Relaxed structures from a DFT study of these cases:
- an O vacancy with added Se near the interface of amorphous Al2O3 on amorphous InGaZnO4
- an O vacancy near the interface of amorphous Al2O3 on amorphous InGaZnO4

They can include metastable forms and reference structures, such as a clean host or a free molecule. Learned potentials proposed many of the starting structures, and made any amorphous part.

A periodic cell (Al52Ga20In20O157SeZn20, charge +4), relaxed in r2SCAN:
270
Lattice="11 0 0 0 11 0 0 0 25.6374" pbc="T T T"
O 7.524 9.486 0.249
O 0.225 9.92 0.236
Ga 8.271 3.744 0.303
In 2.55 3.978 0.509
Zn 6.91 0.262 0.698
Zn 3.5 0.563 0.679
O 5.648 7.202 0.669
Ga 5.673 5.321 1.072
O 8.93 5.334 1.073
In 10.904 6.146 1.128
In 3.534 7.514 1.114
In 9.366 9.094 1.055
O 5.83 3.259 1.178
O 1.355 7.726 1.165
O 3.821 5.388 1.381
O 9.085 2.677 1.611
Zn 10.993 2.927 1.639
O 0.396 0.989 1.74
O 3.1 2.215 1.683
O 3.27 9.906 1.703
Zn 1.4 9.657 1.827
O 0.909 4.538 2.186
O 5.799 0.323 2.415
O 8.737 10.636 2.452
Ga 5.735 2.162 2.57
O 9.621 7.552 2.553
O 6.389 5.618 2.869
Zn 8.429 5.831 2.915
Ga 10.309 0.355 3.051
O 4.269 7.757 3.124
Ga 2.856 2.087 3.468
Zn 8.84 2.949 3.486
O 0.341 9.772 3.494
In 4.219 9.938 3.549
O 7.119 2.198 3.821
O 4.598 2.77 3.934
Zn 4.972 4.773 3.94
O 1.046 6.763 3.851
Ga 1.334 4.923 3.983
Ga 10.697 8.016 3.983
In 7.327 10.963 4.098
O 1.593 3.068 4.295
O 9.384 4.609 4.253
Zn 2.876 7.183 4.339
In 6.032 7.401 4.277
O 2.932 0.515 4.459
O 10.055 1.512 4.471
O 3.211 5.239 4.616
O 5.952 9.472 4.573
O 7.917 6.977 5.019
Zn 1.47 10.196 5.037
O 2.926 8.943 5.162
Ga 5.912 2.554 5.445
O 8.693 10.06 5.439
Zn 0.18 2.916 5.606
O 6.239 4.389 5.552
O 10.67 8.215 5.806
In 8.334 5.088 5.949
O 6.799 1.04 5.985
O 0.893 4.891 6.008
O 5.049 6.936 6.129
In 9.671 0.557 6.408
In 2.87 4.133 6.426
Zn 3.047 0.973 6.482
O 4.349 2.477 6.599
In 8.645 8.285 6.569
Zn 0.348 6.592 6.681
O 0.664 10.785 6.695
In 3.905 8.425 6.934
O 1.713 2.4 7.011
O 9.879 2.592 7.088
Zn 5.73 5.489 7.29
O 4.246 10.573 7.319
O 9.448 6.404 7.366
O 1.783 7.762 7.609
In 6.451 10.93 7.668
O 7.57 4.457 7.833
Ga 0.76 9.323 7.797
O 7.096 8.933 7.857
O 4.115 4.595 8.112
O 8.511 0.494 8.218
Ga 4.546 2.744 8.504
In 8.216 2.629 8.562
In 0.433 2.82 8.602
O 6.195 1.907 8.665
O 10.13 9.198 8.72
Zn 8.694 5.589 8.982
O 4.223 8.486 9.056
O 6.007 6.232 9.175
O 1.99 9.904 9.201
Ga 3.928 10.422 9.193
O 3.466 1.312 9.411
O 9.832 3.98 9.631
Zn 2.367 7.894 9.605
In 6.326 8.237 9.655
O 2.016 3.592 9.783
O 10.867 1.325 9.972
O 5.726 10.481 9.95
Ga 4.741 5.276 10.076
In 9.312 10.966 10.069
Zn 1.513 0.383 10.2
O 0.58 7.124 10.232
Ga 10.001 8.019 10.158
O 8.421 7.056 10.27
O 4.751 3.443 10.379
Zn 6.206 1.45 10.614
O 8.158 1.732 10.661
In 1.273 5.286 10.655
O 3.215 6.313 10.653
Ga 3.198 2.516 10.965
O 9.825 9.418 11.433
In 9.68 2.991 11.562
O 3.29 9.223 11.734
O 2.045 1.275 11.774
O 5.499 5.894 11.882
Zn 7.614 6.235 11.916
Ga 4.237 7.465 11.888
O 5.892 8.443 11.897
O 4.889 1.227 12.05
O 0.556 4.004 12.068
Zn 5.013 10.281 12.111
O 8.376 4.465 12.479
O 3.338 3.475 12.841
O 9.995 1.26 12.903
Ga 0.832 0.995 13.103
O 8.277 7.683 13.22
Ga 9.835 8.765 13.202
Zn 4.54 5.061 13.333
Ga 2.282 8.968 13.291
Al 1.659 3.741 13.42
O 0.555 7.939 13.393
Ga 4.746 2.226 13.544
O 3.363 7.281 13.483
Ga 6.674 8.457 13.719
O 5.899 3.608 13.753
O 6.18 10.221 13.895
O 1.331 10.484 13.932
Al 7.513 4.136 13.973
O 1.173 2.328 14.294
O 1.434 5.22 14.363
Se 10.21 4.328 14.506
O 9.524 9.764 14.709
Al 0.79 6.87 14.791
In 9.288 0.839 14.889
O 8.741 3.181 14.926
O 7.343 5.593 14.951
O 3.227 9.301 14.981
O 4.947 1.469 15.243
O 4.196 5.681 15.229
O 5.742 7.647 15.2
Al 3.787 7.614 15.314
Al 5.964 10.967 15.484
O 10.305 7.099 15.718
Al 1.975 10.341 15.695
O 2.881 3.429 15.834
Al 2.586 5.182 15.924
Al 5.812 5.741 15.911
O 2.135 6.99 15.879
Al 8.672 6.348 16
O 7.593 0.389 16.081
Al 1.191 2.412 16.118
O 10.992 3.998 16.094
O 2.141 0.95 16.331
Al 9.895 8.819 16.272
O 8.216 8.093 16.359
O 0.537 9.542 16.397
O 10.386 1.675 16.472
Al 4.404 2.755 16.47
O 5.624 4.073 16.711
O 5.52 9.763 16.704
Al 9.437 3.238 16.912
Al 6.541 8.234 16.93
O 8.695 4.934 17.108
O 4.066 7.665 17.297
O 7.778 2.633 17.433
O 6.555 6.376 17.4
Al 7.088 4.217 17.712
O 2.454 5.206 17.719
O 2.743 10.098 17.666
Al 7.711 0.95 17.804
Al 4.259 9.32 17.875
O 4.175 1.924 17.97
O 1.356 2.586 18.022
Al 1.011 9.503 18.119
Al 2.536 0.988 18.177
Al 2.761 6.868 18.269
O 10.132 8.979 18.436
O 9.995 3.295 18.617
O 1.337 7.842 18.558
O 6.306 0.391 18.668
O 9.22 0.611 18.68
Al 1.227 4.287 18.669
O 6.744 8.508 18.702
O 0.84 0.158 18.815
Al 10.755 1.691 18.774
O 0.022 5.564 18.805
Al 7.155 6.759 19.151
Al 10.665 7.286 19.221
Al 9.357 4.912 19.278
O 8.906 6.726 19.251
O 7.373 4.7 19.373
Al 5.015 1.457 19.531
Al 9.408 10.136 19.643
O 4.515 9.292 19.658
O 3.253 0.813 19.909
O 3.43 6.676 19.908
Al 6.319 9.909 19.876
O 1.901 4.182 20.329
O 5.912 6.373 20.363
O 0.418 1.857 20.476
O 5.906 2.762 20.462
O 7.946 10.131 20.549
Al 0.949 0.129 20.732
Al 6.084 4.598 20.828
Al 4.795 7.716 20.769
O 2.01 9.675 20.803
O 5.498 0.317 20.931
O 0.049 7.388 20.949
O 9.716 4.675 20.993
O 10.418 10.283 21.04
Al 3.7 10.387 20.998
Al 2.922 5.456 21.074
Al 1.276 2.963 21.493
O 6.154 8.749 21.477
O 4.336 4.554 21.664
Al 6.54 1.633 21.843
Al 1.595 8.119 21.759
Al 0.003 5.746 21.859
O 3.562 8.229 22.006
O 1.783 6.259 22.145
Al 7.537 9.589 22.189
O 8.201 2.324 22.258
O 7.127 4.843 22.321
Al 8.792 4.161 22.426
O 0.969 0.395 22.528
O 2.657 2.413 22.508
O 0.445 3.976 22.636
O 3.809 10.884 22.792
Al 4.092 3.348 22.945
Al 10.557 10.199 22.865
O 6.949 0.091 23.038
O 9.023 9.059 23.008
O 9.752 5.92 23.135
O 5.554 2.369 23.151
Al 2.421 0.819 23.322
O 0.71 8.801 23.262
O 4.971 6.447 23.603
Al 6.526 5.769 23.718
Al 4.099 7.923 23.651
Al 9.237 7.446 23.792
Al 5.303 10.838 23.773
Al 8.655 1.694 23.874
O 9.966 0.522 24.174
O 9.285 3.52 24.197
O 7.531 7.172 24.206
Al 0.072 3.939 24.328
O 5.325 9.128 24.259
O 4.02 3.479 24.709
O 2.798 8.082 24.803
O 2.1 0.528 24.984
Al 5.682 2.656 25.036
Al 1.008 8.398 25.018
O 6.659 4.614 25.096
O 7.471 1.958 25.199
O 0.975 5.159 25.203
Al 6.514 8.23 25.217
O 5.165 0.815 25.27
O 0.561 2.588 25.349
O 10.23 7.667 25.252
Al 0.393 0.756 25.5

A periodic cell (Al52Ga20In20O157SeZn20, charge +3, net moment 1 μB), relaxed in r2SCAN:
270
Lattice="11 0 0 0 11 0 0 0 25.6374" pbc="T T T"
O 7.538 9.467 0.243
O 0.266 9.917 0.226
Ga 8.294 3.723 0.294
In 2.568 3.961 0.48
Zn 6.962 0.255 0.717
Zn 3.556 0.55 0.694
O 5.674 7.179 0.665
In 9.388 9.099 1.031
Ga 5.693 5.297 1.053
O 8.945 5.311 1.071
In 10.916 6.144 1.146
In 3.559 7.492 1.112
O 5.849 3.25 1.163
O 1.381 7.718 1.174
O 3.84 5.363 1.379
O 9.105 2.657 1.604
Zn 0.007 2.929 1.633
O 0.421 0.99 1.731
O 3.13 2.216 1.676
O 3.283 9.896 1.702
Zn 1.414 9.655 1.827
O 0.912 4.535 2.187
O 5.782 0.318 2.406
O 8.712 10.662 2.394
O 9.604 7.556 2.535
Ga 5.707 2.159 2.554
O 6.388 5.608 2.853
Zn 8.419 5.834 2.901
Ga 10.287 0.367 3.005
O 4.269 7.744 3.117
Ga 2.832 2.09 3.452
Zn 8.813 2.959 3.466
O 0.307 9.775 3.463
In 4.207 9.937 3.551
O 7.1 2.198 3.796
O 1.019 6.767 3.821
O 4.574 2.771 3.916
Zn 4.937 4.78 3.9
Ga 1.316 4.929 3.979
Ga 10.671 8.019 3.968
In 7.302 10.969 4.071
O 9.37 4.608 4.244
O 1.576 3.07 4.287
Zn 2.851 7.18 4.308
In 6.022 7.392 4.269
O 2.904 0.52 4.439
O 10.04 1.518 4.425
O 3.184 5.242 4.603
O 5.937 9.469 4.571
O 7.908 6.973 4.992
Zn 1.442 10.207 5
O 2.889 8.944 5.114
Ga 5.861 2.569 5.427
O 8.687 10.057 5.372
O 6.199 4.399 5.502
Zn 0.143 2.938 5.571
O 10.637 8.208 5.785
O 6.743 1.047 5.949
In 8.299 5.081 5.931
O 0.863 4.911 5.99
O 5.018 6.943 6.111
In 9.648 0.57 6.343
In 2.833 4.152 6.43
Zn 2.977 1.011 6.468
In 8.627 8.288 6.544
O 4.305 2.495 6.591
Zn 0.302 6.598 6.691
O 0.639 10.803 6.655
In 3.87 8.444 6.889
O 1.651 2.427 7.003
O 9.808 2.625 7.009
Zn 5.684 5.493 7.274
O 4.165 10.598 7.264
O 9.405 6.385 7.367
O 1.75 7.799 7.565
In 6.394 10.925 7.616
O 7.47 4.463 7.783
O 7.05 8.926 7.774
Ga 0.749 9.364 7.781
O 8.479 0.481 8.119
O 4.074 4.619 8.094
In 8.135 2.608 8.488
Ga 4.505 2.773 8.51
O 6.144 1.912 8.645
In 0.327 2.904 8.556
O 10.102 9.15 8.653
Zn 8.57 5.574 8.977
O 4.161 8.525 8.998
Ga 3.872 10.457 9.143
O 5.987 6.267 9.168
O 1.933 9.939 9.22
O 3.436 1.35 9.42
Zn 2.313 7.891 9.539
O 9.591 3.859 9.576
In 6.249 8.295 9.587
O 1.873 3.672 9.733
O 5.71 10.467 9.787
O 10.839 1.317 9.889
In 9.321 10.877 9.931
Ga 4.742 5.332 10.127
Ga 9.999 7.951 10.105
Zn 1.548 0.493 10.198
O 0.566 7.053 10.2
O 8.367 7.091 10.211
O 4.697 3.488 10.359
Zn 6.164 1.317 10.558
O 8.112 1.547 10.598
O 3.232 6.45 10.593
In 1.421 5.326 10.867
Ga 3.086 2.727 10.966
O 9.83 9.374 11.335
In 9.649 2.704 11.422
O 2.102 1.374 11.778
Zn 7.362 6.514 11.839
O 3.283 9.281 11.833
O 5.422 5.96 11.883
Ga 4.215 7.528 11.919
O 5.862 8.526 11.946
O 0.236 3.968 11.99
O 5.151 1.203 12.183
O 2.826 4.131 12.335
Zn 4.916 10.315 12.333
O 8.214 4.71 12.402
O 10.117 1.189 12.814
Ga 9.803 8.804 13.108
Ga 0.932 1.049 13.158
O 8.202 7.768 13.194
Al 1.4 3.877 13.343
Zn 4.206 5.115 13.37
Se 9.729 5.157 13.449
O 0.531 8.012 13.418
Ga 2.237 8.961 13.354
O 3.314 7.215 13.487
Ga 5.791 1.972 13.691
O 5.595 3.8 13.679
Ga 6.635 8.502 13.819
O 7.67 2.355 13.935
Al 7.309 4.105 13.86
O 1.388 10.534 13.973
O 6.174 10.256 14.061
O 1.173 2.469 14.254
O 1.208 5.279 14.304
O 9.495 9.881 14.544
In 9.132 0.999 14.738
Al 0.683 6.88 14.804
O 7.291 5.505 14.952
O 3.13 9.196 15.054
O 5.683 7.616 15.227
O 4.064 5.67 15.349
O 5.209 1.464 15.383
Al 3.668 7.502 15.383
O 10.142 7.142 15.614
Al 1.928 10.328 15.745
Al 6.082 10.941 15.704
O 2.945 3.399 15.844
Al 5.732 5.686 15.907
O 1.988 6.926 15.947
Al 8.509 6.431 16.041
Al 9.789 8.915 16.037
O 10.388 1.973 16.107
Al 1.279 2.486 16.094
Al 2.296 5.069 16.058
O 7.755 0.233 16.211
O 2.11 0.949 16.323
O 8.125 8.228 16.276
O 0.41 9.576 16.419
Al 4.461 2.754 16.458
O 0.576 4.168 16.584
O 5.706 4.048 16.736
O 5.468 9.745 16.808
Al 9.838 3.47 16.909
Al 6.475 8.229 16.948
O 8.842 4.969 16.986
O 8.044 2.669 17.253
O 6.703 6.374 17.309
O 4.043 7.632 17.328
Al 7.259 4.173 17.605
O 2.668 10.079 17.648
Al 7.878 1.03 17.807
O 2.573 5.176 17.842
O 4.209 1.881 17.948
Al 4.165 9.287 17.902
Al 0.919 9.49 18.148
Al 2.547 0.976 18.192
O 1.41 2.438 18.163
Al 2.753 6.836 18.322
Al 1.151 4.265 18.514
O 1.36 7.86 18.606
O 10.158 8.988 18.622
O 6.44 0.462 18.656
O 9.341 0.698 18.744
O 10.139 3.346 18.679
O 6.758 8.465 18.709
O 0.846 0.109 18.935
O 0.044 5.622 18.888
Al 10.863 1.722 18.954
Al 7.192 6.736 19.133
O 7.457 4.661 19.294
O 8.92 6.724 19.312
Al 10.681 7.322 19.298
Al 9.415 4.94 19.363
Al 5.066 1.441 19.494
O 4.545 9.289 19.656
Al 9.473 10.202 19.711
Al 6.368 9.909 19.833
O 3.316 0.776 19.904
O 3.462 6.706 19.948
O 1.87 4.189 20.293
O 5.942 6.326 20.319
O 5.954 2.745 20.449
O 7.976 10.15 20.547
O 0.437 1.819 20.637
Al 0.98 0.088 20.827
Al 6.114 4.565 20.788
Al 4.84 7.696 20.766
O 5.552 0.295 20.907
O 2.053 9.659 20.875
Al 2.932 5.422 21.024
O 0.072 7.381 21.029
Al 3.747 10.37 21.009
O 9.748 4.651 21.056
O 10.423 10.304 21.148
Al 1.343 2.999 21.496
O 6.213 8.713 21.459
O 4.361 4.53 21.627
Al 6.568 1.608 21.826
Al 1.644 8.093 21.791
Al 0.064 5.725 21.894
O 3.63 8.234 22.023
O 1.852 6.243 22.156
Al 7.578 9.573 22.175
O 8.227 2.298 22.259
O 7.153 4.823 22.297
Al 8.803 4.119 22.444
O 2.704 2.393 22.503
O 1.024 0.323 22.63
O 0.529 3.991 22.665
O 3.872 10.888 22.803
Al 4.132 3.341 22.924
Al 10.591 10.166 22.936
O 6.99 0.073 23.042
O 9.04 9.036 23.043
O 5.595 2.362 23.14
O 9.817 5.885 23.194
Al 2.483 0.815 23.347
O 0.734 8.749 23.298
O 5.001 6.413 23.613
Al 6.558 5.744 23.701
Al 4.138 7.894 23.657
Al 9.276 7.42 23.803
Al 5.353 10.811 23.786
Al 8.671 1.658 23.873
O 9.984 0.506 24.213
O 9.312 3.491 24.194
O 7.566 7.135 24.21
Al 0.087 3.966 24.332
O 5.361 9.101 24.261
O 4.052 3.47 24.692
O 2.837 8.057 24.813
O 2.158 0.557 25.015
Al 5.712 2.642 25.019
Al 1.044 8.369 25.036
O 6.689 4.585 25.077
O 7.497 1.942 25.2
O 0.999 5.175 25.22
Al 6.548 8.2 25.211
O 5.207 0.801 25.272
O 0.594 2.606 25.349
O 10.249 7.657 25.277
Al 0.439 0.764 25.493

A periodic cell (Al52Ga20In20O157SeZn20, charge +3, net moment 1 μB), relaxed in r2SCAN:
270
Lattice="11 0 0 0 11 0 0 0 25.6374" pbc="T T T"
O 7.541 9.47 0.236
O 0.265 9.91 0.216
Ga 8.291 3.721 0.301
In 2.564 3.95 0.498
Zn 6.96 0.255 0.717
Zn 3.558 0.552 0.705
O 5.67 7.177 0.663
In 9.388 9.094 1.036
Ga 5.686 5.294 1.059
O 8.947 5.307 1.071
In 3.556 7.492 1.116
O 5.837 3.24 1.165
In 10.919 6.135 1.158
O 1.377 7.715 1.166
O 3.833 5.363 1.372
O 9.091 2.65 1.61
Zn 10.995 2.907 1.633
O 0.408 0.972 1.731
O 3.099 2.204 1.69
O 3.286 9.893 1.709
Zn 1.416 9.653 1.822
O 0.909 4.503 2.194
O 5.794 0.312 2.401
O 8.722 10.645 2.409
O 9.602 7.544 2.53
Ga 5.734 2.151 2.564
O 6.383 5.595 2.855
Zn 8.414 5.822 2.905
Ga 10.295 0.349 3.028
O 4.267 7.738 3.116
Ga 2.833 2.069 3.473
Zn 8.831 2.938 3.485
O 0.316 9.755 3.463
In 4.207 9.926 3.566
O 7.114 2.185 3.814
O 1.022 6.751 3.786
O 4.579 2.75 3.913
Zn 4.94 4.761 3.912
Ga 1.308 4.91 3.984
Ga 10.674 7.998 3.962
In 7.313 10.957 4.088
O 9.36 4.604 4.244
O 1.595 3.052 4.343
Zn 2.85 7.162 4.308
In 6.016 7.379 4.277
O 10.059 1.505 4.445
O 2.9 0.497 4.458
O 3.182 5.229 4.591
O 5.947 9.452 4.563
O 7.904 6.964 4.997
Zn 1.452 10.159 5.004
O 2.903 8.91 5.134
Ga 5.833 2.539 5.441
O 8.707 10.06 5.394
O 6.18 4.371 5.515
Zn 0.15 2.943 5.632
O 10.644 8.194 5.774
O 6.689 1.004 5.944
In 8.287 5.069 5.932
O 0.853 4.915 5.967
O 5.008 6.912 6.111
In 9.691 0.552 6.379
In 2.82 4.14 6.415
Zn 2.916 0.985 6.523
O 4.265 2.465 6.588
In 8.635 8.281 6.554
Zn 0.292 6.587 6.698
O 0.701 10.793 6.674
In 3.875 8.406 6.921
O 9.818 2.603 7.043
O 1.639 2.466 7.104
Zn 5.669 5.46 7.281
O 4.129 10.557 7.299
O 9.403 6.369 7.364
O 1.744 7.764 7.582
In 6.376 10.899 7.627
O 7.474 4.437 7.778
O 7.029 8.897 7.767
Ga 0.78 9.357 7.816
O 8.469 0.444 8.122
O 4.029 4.597 8.098
In 8.13 2.575 8.482
Ga 4.48 2.754 8.504
O 6.124 1.902 8.623
O 10.12 9.116 8.643
In 0.316 2.921 8.667
Zn 8.578 5.543 8.974
O 4.16 8.454 9.046
O 5.97 6.235 9.15
Ga 3.856 10.395 9.177
O 1.945 9.873 9.267
O 3.418 1.336 9.437
Zn 2.284 7.762 9.537
O 9.561 3.829 9.604
In 6.285 8.255 9.6
O 10.875 1.241 9.837
O 5.688 10.453 9.786
O 1.741 3.681 10.009
In 9.336 10.885 9.956
Ga 4.736 5.319 10.133
Ga 10.032 7.922 10.095
Zn 1.556 0.455 10.214
O 8.372 7.098 10.174
O 4.675 3.478 10.35
O 0.56 6.96 10.292
Zn 6.13 1.308 10.532
O 8.073 1.506 10.582
O 3.212 6.4 10.679
Ga 3.086 2.682 10.984
In 1.43 5.314 11.234
O 9.876 9.356 11.325
In 9.329 2.872 11.54
O 2.123 1.319 11.814
O 5.464 6.023 11.847
Zn 7.503 6.353 11.81
O 3.288 9.317 11.84
Ga 4.238 7.592 11.877
O 5.879 8.585 11.915
O 7.975 4.476 12.125
O 5.131 1.254 12.183
O 10.899 4.234 12.282
Zn 4.927 10.354 12.339
O 2.959 4.003 12.447
O 10.043 1.258 12.764
Ga 0.846 1.074 13.092
O 8.243 7.715 13.143
Ga 9.833 8.751 13.077
Zn 4.346 5.254 13.309
Ga 2.221 8.98 13.338
O 0.564 7.937 13.393
O 3.392 7.244 13.478
Ga 5.816 2.04 13.659
Se 10.04 4.929 13.698
Ga 6.678 8.491 13.729
O 5.629 3.874 13.8
Al 7.391 4.142 13.757
O 7.679 2.359 13.899
O 1.324 10.547 13.94
Al 2.188 3.653 13.961
O 6.223 10.252 14.023
O 1.07 2.427 14.286
O 1.563 5.229 14.323
O 9.514 9.853 14.501
In 9.104 0.963 14.684
Al 0.683 6.75 14.753
O 7.428 5.519 14.909
O 3.134 9.243 15.02
O 5.753 7.63 15.187
O 5.218 1.467 15.335
O 4.12 5.739 15.382
Al 3.688 7.553 15.367
O 3.032 3.447 15.581
O 10.173 7.127 15.63
Al 1.915 10.36 15.704
Al 6.091 10.94 15.652
Al 5.819 5.702 15.822
O 1.981 6.98 15.929
Al 2.403 5.172 16.048
Al 9.836 8.908 15.999
Al 1.095 2.4 16.136
Al 8.531 6.467 16.105
O 7.751 0.252 16.186
O 10.307 1.918 16.152
O 2.127 0.989 16.288
O 8.177 8.266 16.303
Al 4.521 2.773 16.387
O 0.414 9.627 16.417
O 0.563 4.129 16.55
O 5.728 4.081 16.703
O 5.473 9.758 16.771
Al 9.785 3.45 16.925
Al 6.505 8.259 16.914
O 8.857 4.976 17.019
O 8.025 2.686 17.278
O 6.757 6.391 17.262
O 4.042 7.661 17.309
Al 7.25 4.201 17.612
O 2.682 10.118 17.626
Al 7.877 1.03 17.79
O 2.589 5.165 17.811
O 4.205 1.958 17.896
Al 4.176 9.312 17.884
O 1.395 2.434 18.127
Al 0.932 9.512 18.14
Al 2.565 0.996 18.165
Al 2.763 6.85 18.303
Al 1.135 4.269 18.485
O 6.427 0.475 18.626
O 1.379 7.88 18.591
O 10.184 9.004 18.63
O 9.333 0.704 18.746
O 10.15 3.353 18.683
O 6.745 8.476 18.688
O 0.052 5.641 18.85
O 0.854 0.125 18.936
Al 10.854 1.72 18.968
Al 7.196 6.757 19.128
O 7.454 4.696 19.293
Al 9.419 4.965 19.343
O 8.928 6.749 19.293
Al 10.698 7.342 19.284
Al 5.08 1.48 19.458
O 4.538 9.308 19.643
Al 9.473 10.203 19.709
Al 6.36 9.922 19.823
O 3.346 0.814 19.852
O 3.462 6.703 19.925
O 1.866 4.191 20.266
O 5.939 6.347 20.308
O 5.963 2.768 20.429
O 7.97 10.149 20.532
O 0.444 1.827 20.637
Al 0.97 0.092 20.836
Al 6.112 4.586 20.789
Al 4.828 7.71 20.757
O 5.553 0.322 20.881
O 2.075 9.689 20.874
O 9.752 4.67 21.035
Al 2.927 5.426 21.009
O 0.088 7.393 21.012
Al 3.762 10.425 20.98
O 10.416 10.313 21.151
O 6.197 8.732 21.446
Al 1.342 3.015 21.491
O 4.354 4.536 21.616
Al 6.567 1.626 21.821
Al 1.658 8.104 21.789
Al 0.061 5.74 21.888
O 3.616 8.204 22.022
O 1.846 6.237 22.144
Al 7.569 9.58 22.167
O 8.229 2.311 22.253
O 7.155 4.838 22.293
Al 8.813 4.144 22.439
O 2.702 2.401 22.494
O 1.02 0.329 22.634
O 0.516 3.997 22.66
O 3.876 10.901 22.782
Al 4.126 3.355 22.926
Al 10.584 10.169 22.942
O 6.974 0.079 23.024
O 9.031 9.038 23.034
O 5.594 2.384 23.13
O 9.798 5.897 23.17
Al 2.483 0.82 23.347
O 0.732 8.75 23.29
O 4.997 6.398 23.613
Al 6.557 5.741 23.709
Al 4.134 7.878 23.656
Al 9.265 7.424 23.804
Al 5.348 10.806 23.781
Al 8.678 1.676 23.87
O 9.978 0.508 24.208
O 9.313 3.501 24.192
O 7.559 7.136 24.212
Al 0.092 3.953 24.335
O 5.356 9.094 24.251
O 4.042 3.463 24.694
O 2.833 8.052 24.809
O 2.163 0.551 25.014
Al 5.707 2.641 25.018
Al 1.04 8.362 25.032
O 6.685 4.581 25.082
O 7.495 1.944 25.193
O 0.994 5.164 25.226
Al 6.544 8.203 25.215
O 5.202 0.8 25.261
O 0.589 2.592 25.346
O 10.246 7.652 25.271
Al 0.44 0.753 25.494
